Relaxed structures from a DFT study of these cases:
- an O vacancy with added 2 F near the interface of amorphous HfO2 on amorphous In2O3
- an O vacancy near the interface of amorphous HfO2 on amorphous In2O3

They can include metastable forms and reference structures, such as a clean host or a free molecule. Learned potentials proposed many of the starting structures, and made any amorphous part.

A periodic cell (F2Hf40In52O157), relaxed in r2SCAN:
251
Lattice="11 0 0 0 11 0 0 0 26.2338" pbc="T T T"
O 7.766 3.715 0.036
O 10.87 9.484 0.019
Hf 7.713 8.13 0.22
Hf 5.696 5.381 0.342
O 9.526 7.108 0.255
O 5.844 9.446 0.272
O 0.027 4.582 0.424
In 1.866 5.689 0.519
O 3.984 6.371 0.514
O 1.087 0.809 0.595
In 9.855 0.235 0.66
O 7.736 0.88 0.801
O 2.733 3.662 1.015
O 2.814 9.644 1.128
In 5.724 0.315 1.424
In 4.321 8.226 1.377
In 0.777 2.921 1.455
O 3.78 1.247 1.625
O 6.581 7.12 1.654
O 8.689 9.322 1.666
O 9.925 1.991 1.91
In 10.751 8.284 1.889
In 7.928 2.849 2.082
O 5.611 4.557 2.146
O 1.551 7.204 2.063
In 2.138 0.125 2.469
O 6.102 1.985 2.677
In 4.193 3.038 2.723
O 1.031 4.721 2.933
O 8.264 4.67 3.15
O 0.227 10.14 3.071
O 5.659 10.126 3.25
O 1.39 1.926 3.32
In 7.531 9.141 3.342
O 4.299 7.449 3.374
In 6.489 5.927 3.476
In 10.184 5.315 3.663
O 10.049 7.434 3.744
In 2.388 6.388 3.779
In 10.31 1.395 3.93
O 8.272 1.931 4.096
O 3.513 4.481 4.198
O 7.181 7.554 4.53
O 2.709 10.512 4.511
In 6.364 0.901 4.58
O 4.348 1.961 4.665
In 1.584 3.575 4.7
O 10.441 3.382 4.773
In 4.275 9.002 4.83
O 7.94 10.383 4.947
In 0.825 9.534 5.036
O 2.277 7.991 5.266
O 6.423 4.988 5.422
In 8.311 3.569 5.466
O 1.268 5.556 5.586
O 10.766 0.427 5.7
O 9.262 5.466 5.725
In 8.982 7.493 5.669
In 4.826 3.673 5.822
In 3.23 0.822 6.144
O 6.712 2.37 6.204
O 5.142 10.654 6.158
O 1.864 2.53 6.484
O 10.408 8.847 6.48
O 4.651 7.877 6.623
In 9.044 10.516 6.661
In 2.641 6.692 6.992
In 10.774 4.899 7.082
In 6.042 6.3 7.139
O 4.2 5.154 7.242
O 7.61 7.864 7.214
O 9.659 3.032 7.401
O 4.25 2.283 7.466
In 0.364 1.536 7.552
O 1.923 10.838 7.617
In 6.043 1.313 7.847
In 5.782 9.282 7.857
O 7.455 10.732 8.056
O 1.615 5.017 8.15
O 10.142 6.486 8.324
O 10.178 0.038 8.408
In 2.981 3.558 8.502
O 7.307 5.111 8.554
O 1.77 7.676 8.61
In 0.399 9.206 8.608
O 4.754 10.892 8.99
In 8.303 7.111 9.097
O 5.931 7.588 9.105
In 8.723 3.423 9.293
O 1.579 2.091 9.383
In 2.709 0.247 9.601
O 6.669 2.325 9.579
In 0.746 6.055 9.745
O 9.587 8.816 9.726
O 10.512 4.293 9.832
In 8.676 10.764 9.99
In 6.058 4.438 10.131
O 4.07 4.077 10.168
O 1.373 9.934 10.502
O 9.391 1.754 10.606
In 5.67 0.742 10.823
O 6.78 9.971 10.795
In 0.437 2.909 11.053
In 5.752 7.951 11.145
O 7.882 4.242 11.197
O 7.918 7.229 11.187
O 3.694 0.876 11.379
O 3.629 7.416 11.438
O 1.645 4.771 11.469
O 0.463 7.161 11.487
O 5.73 5.807 11.725
In 9.663 8.245 11.838
In 3.642 5.308 11.905
In 2.019 8.583 11.966
O 9.08 10.29 12.096
In 8.338 2.586 12.34
O 6.754 1.22 12.505
O 1.091 1.637 12.73
O 10.265 3.67 12.769
In 7.661 5.752 12.779
In 0.211 5.525 12.98
In 3.218 1.974 13.052
O 4.417 3.588 13.095
O 5.89 8.743 13.113
In 10.621 0.058 13.226
O 0.193 9.06 13.338
In 7.247 10.314 13.271
O 9.452 6.775 13.415
O 3.164 9.029 13.705
O 9.321 1.604 13.961
O 7.294 3.785 14.03
O 3.863 5.942 14.09
O 1.488 4.102 14.233
O 6.445 6.284 14.466
Hf 4.674 7.821 14.468
Hf 0.16 2.699 14.583
O 3.786 0.879 14.742
Hf 5.321 4.399 14.749
O 8.633 9.288 14.745
O 0.72 6.546 14.761
In 2.285 10.408 14.945
O 0.563 0.582 15.093
Hf 10.399 8.099 15.148
O 6.953 0.497 15.171
Hf 7.985 2.365 15.471
O 9.727 3.767 15.539
Hf 2.346 5.57 15.542
O 1.156 8.895 15.798
O 3.495 3.894 15.911
O 5.882 8.388 15.903
O 5.892 2.762 15.958
O 9.148 6.621 16.215
O 3.28 7.289 16.229
Hf 5.05 0.943 16.401
Hf 7.062 6.921 16.45
F 3.679 9.92 16.537
Hf 8.087 10.231 16.502
O 9.135 0.99 16.558
O 0.819 2.499 16.595
O 5.713 5.365 16.628
O 10.026 9.527 16.934
Hf 9.397 4.836 17.214
O 8.032 3.385 17.274
Hf 0.032 0.816 17.424
O 1.619 5.152 17.376
O 6.166 10.578 17.367
Hf 2.185 8.47 17.456
O 3.54 1.339 17.635
Hf 2.486 3.208 17.658
O 7.792 8.444 17.721
O 1.445 10.423 17.913
Hf 6.215 3.991 18.015
O 0.525 7.509 18.148
O 7.613 5.677 18.227
F 6.06 1.94 18.291
O 4.247 3.838 18.48
O 10.511 4.492 18.802
Hf 9.847 8.692 18.817
O 8.404 10.456 18.825
O 1.389 1.712 18.955
O 9.989 1.593 19.06
Hf 6.518 9.688 19.098
O 3.065 9.044 19.246
Hf 2.815 0.188 19.329
Hf 1.096 5.854 19.408
O 5.796 7.86 19.37
O 3.054 6.303 19.576
O 2.017 3.938 19.653
O 4.867 10.745 19.773
O 9.018 7.239 19.899
Hf 0.149 2.965 20.148
O 6.131 4.468 20.056
Hf 7.124 6.405 20.191
O 10.454 9.938 20.261
Hf 8.873 0.634 20.476
Hf 4.018 3.826 20.473
Hf 3.983 7.679 20.51
O 3.652 1.811 20.608
O 7.196 1.832 20.744
O 0.477 7.446 20.685
O 7.079 10.296 21.07
O 0.204 4.941 21.213
O 1.934 10.804 21.224
Hf 5.459 0.911 21.301
O 8.379 5.16 21.31
O 9.552 2.509 21.387
O 5.441 6.606 21.469
Hf 0.821 9.135 21.732
Hf 7.387 3.536 21.903
Hf 9.845 6.569 21.863
O 1.063 2.5 22.009
O 3.11 4.773 21.993
O 7.762 7.606 21.995
O 2.768 8.116 22.041
O 5.267 2.958 22.091
O 9.286 0.14 22.408
O 9.992 8.552 22.645
O 4.36 0.114 22.74
Hf 2.424 1.098 22.854
Hf 7.996 9.586 22.911
Hf 1.262 4.472 23.041
O 0.632 6.493 23.23
Hf 10.196 1.812 23.323
O 6.422 4.793 23.262
Hf 6.429 6.826 23.359
O 8.142 2.754 23.556
Hf 4.387 4.41 23.614
O 6.083 8.838 23.584
O 6.933 0.194 23.843
O 0.783 0.622 23.835
O 2.948 2.841 23.841
O 1.147 9.068 23.814
O 9.212 6.285 23.901
O 4.501 6.456 23.894
O 10.697 3.69 24.025
Hf 2.611 7.335 23.989
O 2.462 5.245 24.534
Hf 5.047 10.334 24.542
Hf 10.47 7.88 24.677
O 8.574 8.972 24.797
O 3.123 0.413 24.855
O 3.538 8.914 24.909
O 9.397 1.208 25.105
Hf 7.426 1.741 25.16
In 9.395 4.807 25.407
O 6.857 6.59 25.392
O 4.956 3.871 25.494
O 5.452 1.15 25.648
O 1.305 7.425 25.621
Hf 1.797 10.053 25.591
In 3.532 2.222 25.897

A periodic cell (F2Hf40In52O157), relaxed in r2SCAN:
251
Lattice="11 0 0 0 11 0 0 0 26.2338" pbc="T T T"
O 10.881 9.492 0.027
Hf 7.714 8.151 0.225
Hf 5.566 5.489 0.338
O 9.519 7.145 0.268
O 5.84 9.473 0.254
O 10.994 4.582 0.43
O 3.885 6.465 0.545
In 9.836 0.239 0.621
O 1.075 0.831 0.573
In 1.802 5.714 0.608
O 7.735 0.872 0.741
O 2.725 3.688 0.997
O 2.804 9.675 1.121
In 5.736 0.346 1.392
In 0.773 2.915 1.43
In 4.337 8.3 1.445
O 3.787 1.276 1.594
O 6.502 7.204 1.665
O 8.673 9.336 1.676
O 9.915 1.982 1.879
In 10.72 8.334 1.925
In 7.94 2.864 2.05
O 5.578 4.612 2.111
O 1.507 7.263 2.109
In 2.136 0.148 2.457
O 6.106 2.022 2.636
In 4.188 3.069 2.706
O 1.035 4.763 2.908
O 8.264 4.721 3.034
O 0.208 10.188 3.095
O 5.639 10.142 3.205
O 1.39 1.951 3.295
In 7.495 9.141 3.343
O 4.262 7.482 3.409
In 6.508 5.924 3.464
In 10.165 5.322 3.634
O 10.005 7.438 3.743
In 2.364 6.431 3.81
In 10.299 1.388 3.898
O 8.261 1.965 4.075
O 3.505 4.497 4.193
O 7.16 7.553 4.534
O 2.708 10.536 4.483
In 6.358 0.923 4.552
O 4.361 1.98 4.638
O 10.428 3.39 4.716
In 1.568 3.6 4.686
In 4.256 9.02 4.867
O 7.924 10.407 4.925
In 0.834 9.592 5.072
O 2.262 8.028 5.305
O 6.442 4.973 5.411
In 8.334 3.545 5.512
O 1.266 5.57 5.594
O 10.73 0.46 5.694
O 9.263 5.46 5.715
In 8.974 7.491 5.667
In 4.822 3.683 5.815
In 3.225 0.853 6.111
O 5.135 10.66 6.132
O 6.71 2.357 6.204
O 1.851 2.549 6.458
O 10.387 8.869 6.466
O 4.657 7.871 6.641
In 9.017 10.532 6.653
In 2.653 6.68 7.001
In 10.764 4.939 7.111
In 6.051 6.289 7.141
O 4.206 5.152 7.237
O 7.607 7.853 7.212
O 9.646 3.06 7.399
In 0.352 1.542 7.54
O 4.236 2.288 7.458
O 1.916 10.863 7.533
In 6.019 1.291 7.832
In 5.785 9.262 7.87
O 7.443 10.723 8.062
O 1.599 5.003 8.172
O 10.153 6.558 8.317
O 10.161 0.037 8.395
In 2.962 3.539 8.521
O 7.306 5.108 8.579
O 1.767 7.659 8.585
In 0.341 9.147 8.575
O 4.755 10.848 8.964
In 8.293 7.118 9.12
O 5.965 7.571 9.124
In 8.679 3.421 9.303
O 1.514 2.105 9.364
In 2.683 0.234 9.53
O 6.654 2.333 9.551
O 10.437 4.375 9.837
In 0.763 6.088 9.766
O 9.556 8.817 9.752
In 8.688 10.771 10
O 4.042 4.15 10.158
In 6.034 4.446 10.154
O 1.38 9.855 10.344
O 9.372 1.784 10.614
In 5.686 0.741 10.797
O 6.789 9.962 10.823
In 0.357 2.989 11.042
O 3.713 1.113 11.152
O 7.912 7.216 11.218
In 5.735 7.927 11.166
O 7.824 4.207 11.251
O 3.615 7.385 11.329
O 1.611 4.798 11.492
O 0.465 7.198 11.513
O 5.715 5.792 11.785
In 3.623 5.3 11.936
In 9.649 8.249 11.883
In 2.057 8.601 11.927
O 9.123 10.326 12.106
In 8.321 2.564 12.398
O 6.744 1.189 12.502
O 0.976 1.879 12.741
F 1.998 10.689 12.711
O 10.159 3.761 12.836
In 7.665 5.737 12.801
In 3.123 1.897 12.945
In 0.203 5.562 13.025
O 4.355 3.518 13.142
O 5.883 8.718 13.138
In 10.718 0.079 13.197
In 7.268 10.283 13.257
O 0.082 9.017 13.432
O 9.431 6.757 13.453
O 3.153 8.687 13.781
O 9.317 1.592 14.003
O 7.207 3.664 14.146
O 3.898 5.865 14.139
O 1.445 4.15 14.298
O 6.47 6.234 14.519
Hf 4.736 7.738 14.532
O 3.767 0.796 14.611
Hf 0.137 2.719 14.604
Hf 5.276 4.309 14.777
O 0.72 6.55 14.838
O 8.573 9.219 14.791
In 2.291 10.275 14.804
O 0.609 0.59 15.09
O 6.934 0.454 15.161
Hf 10.408 8.107 15.183
Hf 7.981 2.304 15.562
O 9.667 3.708 15.644
Hf 2.35 5.571 15.575
O 3.53 3.86 15.95
O 1.188 8.896 15.852
O 5.945 8.423 15.956
Hf 4.987 0.795 16.235
O 5.885 2.66 16.222
O 9.164 6.573 16.279
O 3.33 7.252 16.293
Hf 7.106 6.925 16.472
F 3.739 9.898 16.451
Hf 8.085 10.196 16.518
O 9.16 0.939 16.582
O 0.874 2.49 16.608
O 5.699 5.377 16.67
O 10.045 9.505 16.934
Hf 9.373 4.795 17.292
Hf 0.109 0.767 17.38
O 8.007 3.293 17.449
O 1.699 5.105 17.418
Hf 2.234 8.464 17.487
O 6.221 10.767 17.47
O 3.657 1.254 17.641
Hf 2.539 3.164 17.67
O 7.812 8.444 17.746
Hf 6.226 4.059 18.013
O 1.49 10.398 17.982
O 0.573 7.496 18.168
O 7.607 5.683 18.256
O 4.383 3.519 18.565
O 10.568 4.469 18.809
Hf 9.875 8.673 18.824
O 8.437 10.441 18.821
O 1.495 1.709 18.949
O 10.096 1.542 19.046
Hf 6.537 9.71 19.128
O 3.197 9.078 19.239
Hf 2.91 0.182 19.381
Hf 1.158 5.841 19.417
O 5.832 7.868 19.396
O 3.086 6.365 19.523
O 2.113 3.928 19.669
O 9.042 7.225 19.908
O 4.964 10.787 19.9
Hf 0.224 2.937 20.135
O 6.133 4.49 20.098
Hf 7.134 6.427 20.24
O 10.45 9.905 20.285
Hf 8.933 0.617 20.439
Hf 4.082 3.675 20.542
Hf 4.013 7.687 20.535
O 7.196 1.812 20.603
O 0.503 7.431 20.699
O 3.643 1.725 20.809
O 7.169 10.24 21.066
O 0.264 4.923 21.209
O 1.912 10.765 21.212
O 9.571 2.501 21.342
O 8.427 5.149 21.298
O 5.472 6.665 21.528
Hf 5.623 0.79 21.554
Hf 7.446 3.502 21.837
Hf 0.836 9.116 21.756
Hf 9.887 6.547 21.864
O 1.077 2.481 22.001
O 3.197 4.751 21.984
O 7.8 7.601 22.01
O 2.777 8.072 22.069
O 5.369 2.862 22.16
O 9.311 0.137 22.389
O 10.006 8.538 22.666
O 4.25 10.923 22.73
Hf 2.467 1.071 22.825
Hf 8.041 9.568 22.894
Hf 1.311 4.451 23.037
O 6.459 4.789 23.208
O 0.632 6.458 23.245
Hf 10.229 1.796 23.289
Hf 6.496 6.806 23.401
O 6.777 0.326 23.518
O 8.204 2.773 23.513
Hf 4.437 4.41 23.626
O 6.16 8.836 23.646
O 0.807 0.598 23.817
O 2.99 2.83 23.816
O 1.156 9.038 23.84
O 9.189 6.288 23.907
O 10.747 3.664 24.022
O 4.57 6.442 23.995
Hf 2.627 7.312 24.029
O 2.503 5.231 24.515
Hf 5.03 10.307 24.541
Hf 10.474 7.874 24.704
O 8.58 9.023 24.814
O 3.138 0.435 24.868
O 3.53 8.918 24.919
O 9.363 1.129 25.023
Hf 7.436 1.78 25.111
In 9.405 4.77 25.356
O 6.891 6.559 25.44
O 4.983 3.887 25.515
O 5.489 1.133 25.586
O 1.286 7.377 25.629
Hf 1.794 10.087 25.577
In 3.546 2.245 25.882
O 7.845 3.599 26.193

A periodic cell (F2Hf40In52O157), relaxed in r2SCAN:
251
Lattice="11 0 0 0 11 0 0 0 26.2338" pbc="T T T"
O 10.882 9.498 0.016
Hf 7.716 8.149 0.219
Hf 5.582 5.485 0.333
O 9.525 7.157 0.271
O 5.837 9.473 0.26
O 10.995 4.58 0.417
O 3.895 6.455 0.532
In 9.839 0.24 0.633
O 1.069 0.838 0.571
In 1.811 5.705 0.572
O 7.734 0.876 0.746
O 2.723 3.685 0.993
O 2.793 9.678 1.117
In 5.73 0.347 1.393
In 0.768 2.918 1.427
In 4.319 8.295 1.421
O 3.781 1.276 1.594
O 6.502 7.192 1.651
O 8.664 9.339 1.678
O 9.909 1.987 1.896
In 10.72 8.322 1.904
In 7.931 2.866 2.049
O 5.582 4.604 2.109
O 1.508 7.243 2.084
In 2.124 0.15 2.455
O 6.101 2.017 2.645
In 4.187 3.067 2.703
O 1.021 4.746 2.908
O 8.267 4.728 3.017
O 0.198 10.182 3.071
O 5.621 10.159 3.224
O 1.375 1.948 3.298
In 7.48 9.165 3.342
O 4.246 7.496 3.395
In 6.512 5.925 3.453
In 10.16 5.322 3.63
In 2.356 6.428 3.794
O 10.043 7.447 3.755
In 10.287 1.411 3.918
O 8.248 1.987 4.093
O 3.501 4.499 4.183
O 7.168 7.559 4.511
O 2.672 10.547 4.506
In 6.338 0.936 4.569
O 4.341 1.98 4.651
In 1.574 3.593 4.678
O 10.431 3.401 4.762
In 4.225 9.034 4.852
O 7.895 10.421 4.94
In 0.786 9.57 5.041
O 2.232 8.029 5.29
O 6.423 4.981 5.406
In 8.305 3.556 5.529
O 1.268 5.571 5.578
O 10.711 0.451 5.699
O 9.237 5.467 5.692
In 8.97 7.499 5.657
In 4.803 3.692 5.817
In 3.196 0.848 6.142
O 6.69 2.361 6.228
O 5.091 10.665 6.164
O 1.826 2.541 6.463
O 10.368 8.877 6.481
O 4.619 7.888 6.625
In 8.988 10.529 6.67
In 10.762 4.913 7.048
In 2.622 6.714 7.003
In 6.024 6.31 7.132
O 4.181 5.171 7.236
O 7.596 7.857 7.194
O 9.626 3.065 7.416
In 0.324 1.55 7.546
O 4.214 2.309 7.46
O 1.875 10.866 7.617
In 5.995 1.325 7.877
In 5.719 9.3 7.874
O 1.583 5.018 8.146
O 7.396 10.727 8.07
O 10.127 6.483 8.295
O 10.112 0.073 8.412
In 2.953 3.572 8.523
O 7.286 5.094 8.567
O 1.722 7.689 8.606
In 0.36 9.237 8.599
O 4.689 10.92 9.008
In 8.298 7.109 9.07
O 5.913 7.577 9.065
In 8.687 3.432 9.332
O 1.512 2.126 9.378
In 2.652 0.296 9.618
O 6.627 2.32 9.613
In 0.718 6.054 9.738
O 9.552 8.839 9.72
O 10.454 4.324 9.891
In 8.601 10.765 10.015
O 4.039 4.092 10.183
In 6.032 4.428 10.15
O 1.333 9.948 10.478
O 9.326 1.759 10.65
O 6.668 9.961 10.799
In 5.585 0.758 10.875
In 0.351 2.902 11.079
O 7.929 7.2 11.14
In 5.713 7.925 11.096
O 7.832 4.226 11.268
O 3.585 7.401 11.311
O 3.605 0.995 11.392
O 1.636 4.757 11.492
O 0.424 7.154 11.475
O 5.714 5.815 11.714
In 9.63 8.25 11.837
In 3.637 5.343 11.931
In 1.988 8.562 11.895
O 8.973 10.263 12.122
In 8.263 2.573 12.418
O 6.704 1.167 12.545
O 0.97 1.618 12.724
O 10.229 3.694 12.835
In 7.627 5.816 12.774
In 3.055 2.159 13.039
In 0.196 5.523 12.976
O 4.452 3.625 13.122
O 6.04 8.453 13.089
In 10.496 0.045 13.267
O 0.168 9.074 13.335
In 7.127 10.246 13.331
O 9.441 6.795 13.43
O 3.101 8.957 13.631
O 9.305 1.637 14.011
O 7.248 3.677 14.14
O 3.936 5.999 14.112
O 1.563 4.024 14.213
Hf 4.688 7.932 14.516
Hf 0.158 2.68 14.61
O 6.547 6.192 14.562
F 5.132 10.275 14.55
O 3.408 1.11 14.782
Hf 5.345 4.381 14.797
O 0.737 6.508 14.751
O 8.626 9.273 14.793
In 2.211 10.384 14.81
O 0.484 0.547 15.11
O 7.079 0.557 15.21
Hf 10.41 8.082 15.155
Hf 2.383 5.572 15.533
Hf 8.007 2.357 15.586
O 9.752 3.746 15.645
O 1.172 8.874 15.794
O 3.585 3.926 15.934
O 5.876 8.327 16.035
Hf 5.006 0.746 16.098
O 5.908 2.674 16.2
O 3.279 7.272 16.246
O 9.225 6.615 16.277
F 3.618 9.894 16.445
Hf 7.113 6.915 16.482
Hf 8.147 10.266 16.541
O 9.21 1.002 16.622
O 0.934 2.462 16.579
O 5.707 5.385 16.711
O 10.08 9.539 16.946
Hf 9.423 4.83 17.289
Hf 0.129 0.779 17.404
O 1.705 5.096 17.372
O 6.202 10.731 17.413
O 8.056 3.332 17.452
Hf 2.214 8.472 17.465
O 3.715 1.223 17.617
Hf 2.595 3.151 17.63
O 7.847 8.464 17.73
Hf 6.256 4.049 18.017
O 1.484 10.387 17.981
O 0.564 7.482 18.148
O 7.643 5.693 18.254
O 4.415 3.5 18.559
O 10.596 4.466 18.807
Hf 9.883 8.673 18.809
O 8.433 10.48 18.805
O 1.531 1.714 18.929
O 10.129 1.544 19.071
Hf 6.545 9.715 19.09
O 3.222 9.077 19.197
Hf 2.954 0.19 19.33
Hf 1.183 5.838 19.395
O 5.86 7.869 19.383
O 3.106 6.371 19.497
O 2.143 3.929 19.639
O 9.056 7.229 19.909
O 4.984 10.776 19.897
Hf 0.258 2.937 20.133
O 6.153 4.491 20.095
Hf 7.152 6.431 20.236
O 10.444 9.904 20.278
Hf 8.947 0.621 20.445
Hf 4.101 3.67 20.531
Hf 4.029 7.699 20.507
O 7.211 1.819 20.601
O 0.523 7.433 20.678
O 3.668 1.72 20.794
O 7.188 10.241 21.054
O 0.292 4.922 21.195
O 1.928 10.765 21.193
O 9.591 2.502 21.348
O 8.448 5.149 21.295
Hf 5.64 0.787 21.545
O 5.479 6.673 21.513
Hf 0.851 9.123 21.736
Hf 7.464 3.506 21.836
Hf 9.909 6.548 21.85
O 1.101 2.481 21.992
O 3.211 4.746 21.973
O 7.809 7.597 22.01
O 2.795 8.078 22.047
O 5.384 2.863 22.157
O 9.322 0.137 22.395
O 10.018 8.536 22.655
O 4.265 10.926 22.725
Hf 2.479 1.064 22.806
Hf 8.05 9.565 22.883
Hf 1.328 4.45 23.026
O 6.47 4.796 23.2
O 0.657 6.461 23.223
Hf 10.241 1.794 23.292
Hf 6.488 6.814 23.389
O 6.789 0.33 23.517
O 8.216 2.783 23.52
Hf 4.449 4.405 23.616
O 6.165 8.842 23.641
O 0.821 0.599 23.811
O 3.004 2.827 23.806
O 1.166 9.042 23.822
O 9.221 6.285 23.906
O 10.766 3.663 24.012
O 4.568 6.443 23.975
Hf 2.631 7.316 24.007
O 2.51 5.231 24.511
Hf 5.034 10.311 24.537
Hf 10.48 7.877 24.692
O 8.583 9.019 24.806
O 3.145 0.434 24.863
O 3.534 8.918 24.916
O 9.373 1.133 25.03
Hf 7.443 1.775 25.107
In 9.409 4.754 25.338
O 6.897 6.56 25.426
O 4.99 3.887 25.509
O 5.493 1.133 25.587
O 1.29 7.381 25.612
Hf 1.793 10.091 25.562
In 3.548 2.246 25.874
O 7.843 3.601 26.192

A periodic cell (F2Hf40In52O157, charge +1, net moment 1 μB), relaxed in r2SCAN:
251
Lattice="11 0 0 0 11 0 0 0 26.2338" pbc="T T T"
O 7.798 3.706 0.001
O 9.535 7.126 0.237
Hf 7.733 8.113 0.207
Hf 5.722 5.39 0.348
O 5.827 9.424 0.298
O 0.052 4.581 0.411
In 1.877 5.696 0.457
O 4.003 6.353 0.495
In 9.826 0.264 0.625
O 1.031 0.802 0.632
O 7.707 0.928 0.758
O 2.75 3.673 1.01
O 2.767 9.633 1.133
In 4.27 8.223 1.345
In 5.73 0.304 1.43
In 0.783 2.92 1.454
O 3.783 1.242 1.62
O 6.637 7.041 1.605
O 8.662 9.346 1.642
O 9.906 2.009 1.911
In 10.75 8.286 1.868
O 1.554 7.184 2.016
In 7.914 2.839 2.084
O 5.617 4.533 2.136
In 2.118 0.125 2.468
O 6.097 1.969 2.691
In 4.194 3.028 2.734
O 1.01 4.709 2.938
O 0.217 10.121 3.068
O 8.245 4.65 3.159
O 1.379 1.928 3.322
O 4.309 7.441 3.339
In 7.54 9.161 3.339
O 5.658 10.131 3.268
In 6.468 5.924 3.471
In 10.164 5.317 3.649
In 2.383 6.377 3.744
O 10.034 7.438 3.721
In 10.302 1.408 3.936
O 8.262 1.921 4.109
O 3.509 4.482 4.192
O 7.164 7.561 4.502
O 2.7 10.511 4.513
In 6.351 0.896 4.601
O 4.34 1.961 4.679
In 1.581 3.573 4.699
O 10.431 3.39 4.816
In 4.269 8.996 4.812
In 0.81 9.524 5.024
O 7.921 10.372 4.972
O 2.272 7.981 5.226
In 8.275 3.581 5.449
O 6.396 4.991 5.426
O 1.266 5.561 5.573
O 10.755 0.426 5.701
O 9.226 5.48 5.693
In 8.954 7.507 5.655
In 4.804 3.669 5.838
In 3.216 0.815 6.152
O 6.701 2.372 6.224
O 5.123 10.654 6.179
O 1.861 2.519 6.474
O 10.393 8.846 6.478
O 4.627 7.875 6.618
In 9.033 10.522 6.674
In 10.754 4.897 7.013
In 2.62 6.687 6.966
In 6.014 6.3 7.147
O 7.576 7.855 7.203
O 4.173 5.155 7.251
In 0.346 1.552 7.545
O 4.231 2.284 7.492
O 9.666 3.056 7.455
O 1.905 10.841 7.638
In 6.029 1.32 7.875
In 5.747 9.286 7.857
O 1.563 4.978 8.14
O 7.435 10.727 8.083
O 10.088 6.431 8.307
O 10.157 0.059 8.415
In 2.968 3.566 8.53
O 7.287 5.113 8.586
O 1.73 7.662 8.575
In 0.41 9.241 8.589
O 4.736 10.895 9.028
In 8.271 7.117 9.085
O 5.922 7.61 9.125
In 8.721 3.46 9.329
O 1.536 2.107 9.385
In 2.689 0.276 9.621
O 6.655 2.327 9.612
In 0.707 6.051 9.698
O 9.573 8.822 9.689
O 10.448 4.355 10.018
In 8.646 10.771 9.991
O 4.055 4.127 10.182
In 6.042 4.433 10.153
O 1.357 9.938 10.497
O 9.362 1.76 10.636
In 5.625 0.762 10.859
O 6.738 9.973 10.866
In 0.386 2.858 11.07
O 7.919 7.25 11.197
In 5.72 7.976 11.173
O 7.838 4.221 11.269
O 3.646 1.003 11.377
O 1.695 4.697 11.502
O 0.474 7.125 11.454
O 3.606 7.453 11.488
O 5.731 5.847 11.73
In 9.69 8.24 11.767
In 3.66 5.358 11.935
In 1.975 8.604 11.989
O 9.056 10.268 12.095
In 8.307 2.555 12.396
O 6.718 1.196 12.542
O 1.012 1.613 12.747
In 7.655 5.767 12.753
O 10.242 3.652 12.859
In 0.254 5.459 12.895
In 3.107 2.119 13.038
O 4.43 3.661 13.142
O 5.821 8.738 13.185
In 10.583 0.009 13.257
O 0.152 9.007 13.302
In 7.231 10.277 13.253
O 9.481 6.74 13.382
O 2.991 9.097 13.769
O 9.297 1.573 14.003
O 7.251 3.626 14.117
O 3.989 6.036 14.2
O 1.544 4.021 14.263
Hf 0.147 2.66 14.618
O 6.656 6.136 14.561
O 0.804 6.508 14.637
Hf 4.552 8.011 14.608
O 3.58 1.059 14.748
Hf 5.378 4.396 14.793
O 8.697 9.255 14.802
Hf 10.289 7.875 14.995
O 0.472 0.535 15.114
In 2.214 10.439 15.144
O 6.968 0.438 15.182
Hf 2.388 5.541 15.522
Hf 8.005 2.329 15.558
O 9.724 3.693 15.648
F 4.198 9.917 15.842
O 3.591 3.9 15.936
O 5.991 8.358 15.935
O 0.966 8.741 15.897
Hf 5.032 0.854 16.206
O 5.943 2.716 16.2
O 9.2 6.534 16.204
O 3.121 7.395 16.203
Hf 7.109 6.89 16.475
Hf 8.159 10.248 16.538
O 9.194 0.986 16.596
O 0.937 2.415 16.601
O 5.683 5.402 16.709
O 10.249 9.696 17.064
Hf 9.407 4.785 17.311
O 1.705 5.067 17.346
Hf 0.116 0.728 17.426
O 8.047 3.288 17.445
O 1.835 10.449 17.498
O 6.258 10.812 17.512
Hf 2.596 3.149 17.628
O 7.949 8.459 17.644
O 3.768 1.218 17.669
Hf 2.134 8.358 17.675
Hf 6.273 4.074 18.02
O 0.394 7.351 18.103
F 4.066 9.052 18.176
O 7.675 5.654 18.26
O 4.418 3.555 18.527
O 10.607 4.431 18.805
O 8.443 10.422 18.799
Hf 9.873 8.616 18.872
O 1.516 1.598 18.974
O 10.101 1.561 19.049
Hf 6.555 9.606 19.054
O 2.933 6.793 19.179
O 5.937 7.723 19.182
Hf 2.898 0.119 19.375
Hf 1.169 5.82 19.396
O 2.172 3.907 19.613
O 2.199 9.181 19.696
O 8.877 7.324 19.956
O 6.119 4.469 20.12
Hf 0.248 2.913 20.161
O 10.5 9.963 20.2
O 4.801 10.167 20.198
Hf 7.062 6.417 20.318
Hf 4.027 8.044 20.321
Hf 8.924 0.614 20.426
O 3.925 1.577 20.549
Hf 4.155 3.561 20.522
O 7.158 1.769 20.596
O 0.364 7.385 20.589
O 7.202 10.202 21.008
O 0.303 4.887 21.183
O 8.47 5.106 21.237
O 9.566 2.494 21.341
O 1.873 10.971 21.321
O 5.35 6.928 21.424
Hf 5.638 0.663 21.591
Hf 0.963 9.136 21.559
Hf 7.438 3.491 21.806
Hf 9.87 6.544 21.843
O 3.208 4.657 21.927
O 1.099 2.487 22.025
O 2.826 8.072 21.964
O 7.774 7.529 22.083
O 5.353 2.804 22.194
O 9.297 0.145 22.379
O 10.023 8.55 22.582
O 4.199 0.015 22.815
Hf 8.074 9.547 22.871
Hf 2.369 1.059 22.98
Hf 1.308 4.447 23.017
O 6.388 4.895 23.001
O 0.715 6.497 23.134
Hf 10.17 1.821 23.323
Hf 6.314 6.899 23.371
O 6.753 0.371 23.48
O 8.157 2.843 23.533
Hf 4.422 4.382 23.589
O 6.141 8.918 23.613
O 1.198 9.115 23.724
O 2.977 2.836 23.861
O 9.342 6.29 23.912
O 4.458 6.433 23.886
Hf 2.597 7.344 23.908
O 0.723 0.677 23.984
O 10.729 3.692 24.001
O 2.473 5.239 24.509
Hf 10.491 7.921 24.617
Hf 4.996 10.321 24.567
O 8.584 9.012 24.776
O 3.537 8.898 24.911
O 3.097 0.417 24.967
O 9.28 1.171 25.04
Hf 7.375 1.846 25.126
O 6.867 6.577 25.337
O 5.07 3.84 25.448
In 9.438 4.817 25.39
O 5.476 1.104 25.619
O 1.303 7.458 25.564
Hf 1.763 10.031 25.59
In 3.568 2.245 25.91
O 10.842 9.493 26.227
